Relaxed structures: Zn0.5Cd0.5Se0.8125Te0.1875/MgSe on InP(001)

Each layer is strained to the substrate's lattice, and an alloy is one quasirandom cell.

A superlattice of the two layers (Cd12Mg24Se43Te5Zn12), relaxed in r2SCAN:
96
Lattice="8.3226 0 0 0 8.3226 0 0 0 36.1598" pbc="T T T"
Zn 0.132 0.013 0.737
Cd 4.043 0.018 0.712
Cd 4.138 4.113 0.826
Cd 0.041 4.146 0.852
Te 6.338 0.095 2.25
Se 1.985 0.015 2.364
Se 6.236 4.034 2.409
Se 2.104 4.156 2.505
Zn 2.046 2.049 3.817
Zn 2.112 6.285 3.771
Zn 6.276 2.104 3.904
Cd 6.171 6.197 3.88
Se 4.138 1.982 5.151
Se 0.019 2.088 5.285
Se 4.002 6.357 5.338
Te 0.12 6.229 5.444
Zn 4.114 0.083 6.704
Cd 4.103 4.102 6.73
Zn 0.027 0.14 6.797
Zn 0.032 4.013 6.823
Se 6.208 0.06 8.04
Se 2.098 0.167 8.168
Se 6.323 4.108 8.176
Se 1.977 3.999 8.297
Cd 2.099 6.276 9.62
Cd 6.227 6.293 9.652
Zn 2.058 2.048 9.764
Cd 6.299 2.028 9.814
Se 4.04 2.09 11.168
Se 0.156 1.978 11.331
Se 4.149 6.202 11.272
Te 0.021 6.334 11.459
Cd 4.016 0.021 12.785
Cd 4.109 4.1 12.872
Zn 0.149 0.135 12.958
Cd 0.051 4.029 13.012
Te 6.289 0.163 14.377
Se 2.034 0.044 14.542
Se 6.195 4.002 14.488
Se 2.132 4.136 14.628
Cd 6.151 6.192 15.914
Zn 2.134 6.268 15.893
Zn 2.094 2.072 15.998
Zn 6.218 2.139 16.073
Se 0.01 2.1 17.393
Se 4.139 2.086 17.415
Te 0.09 6.242 17.494
Se 4.028 6.255 17.466
Mg 4.132 0.023 18.941
Mg 4.115 4.157 18.932
Mg 0.002 0.149 19.048
Mg 0.016 4.029 19.068
Se 2.097 0.042 20.507
Se 6.202 0.028 20.467
Se 2.104 4.131 20.525
Se 6.195 4.145 20.457
Mg 6.234 6.245 21.941
Mg 2.1 2.081 22.037
Mg 6.208 2.089 21.989
Mg 2.075 6.252 21.962
Se 8.31 6.246 23.448
Se 4.168 2.082 23.519
Se 8.303 2.083 23.47
Se 4.161 6.246 23.453
Mg 4.162 4.182 24.971
Mg 8.319 4.17 24.956
Mg 4.162 8.307 24.973
Mg 8.318 8.319 24.958
Se 2.077 4.165 26.453
Se 6.244 4.165 26.454
Se 2.077 8.32 26.456
Se 6.243 8.319 26.457
Mg 2.09 2.083 27.948
Mg 6.239 2.081 27.942
Mg 6.241 6.241 27.945
Mg 2.088 6.24 27.952
Se -0.001 2.078 29.426
Se 4.171 6.233 29.446
Se 8.322 6.241 29.423
Se 4.17 2.085 29.452
Mg 8.315 4.163 30.908
Mg 0.001 8.317 30.913
Mg 4.179 8.317 30.935
Mg 4.188 4.163 30.96
Se 2.064 4.172 32.393
Se 2.08 8.304 32.396
Se 6.263 8.311 32.428
Se 6.281 4.165 32.459
Mg 2.062 2.08 33.85
Mg 6.301 2.061 33.929
Mg 2.063 6.234 33.905
Mg 6.291 6.254 33.959
Se 4.146 2.107 35.281
Se 0.063 1.999 35.437
Se 4.153 6.194 35.353
Se 0.045 6.32 35.48
